Relaxed point defects in AlVFe2 (Fm-3m)

Each is one defect in a periodic cell, named by the atoms that it adds and removes. Nearby atoms may have rearranged, and its site needn't be the most stable one. Unless it was free, the lattice is the bulk crystal's, which may come from another functional.

One interstitial H atom (Al4Fe8HV4, net moment 0.2 μB), relaxed in r2SCAN with the lattice free:
17
Lattice="-5.6662 -0.0069 0 5.6662 0.0069 -5.7737 5.6593 -5.6593 0" pbc="T T T"
Al 5.656 -5.598 -5.752
V 8.473 -5.608 -5.752
Al 2.795 -2.8 -5.752
V 5.646 -2.781 -5.752
Fe 4.225 -1.369 -4.399
Fe 4.23 -4.196 -4.309
Fe 7.062 -4.192 -4.296
Fe 1.399 -1.365 -4.309
Al 2.803 -5.606 -2.866
V 5.687 -5.567 -2.866
Al -0.011 -2.792 -2.866
V 2.788 -2.807 -2.866
H -1.303 -1.237 -2.866
Fe 1.395 -4.199 -1.435
Fe 4.23 -4.196 -1.422
Fe 1.399 -1.365 -1.422
Fe -1.441 -1.376 -1.333
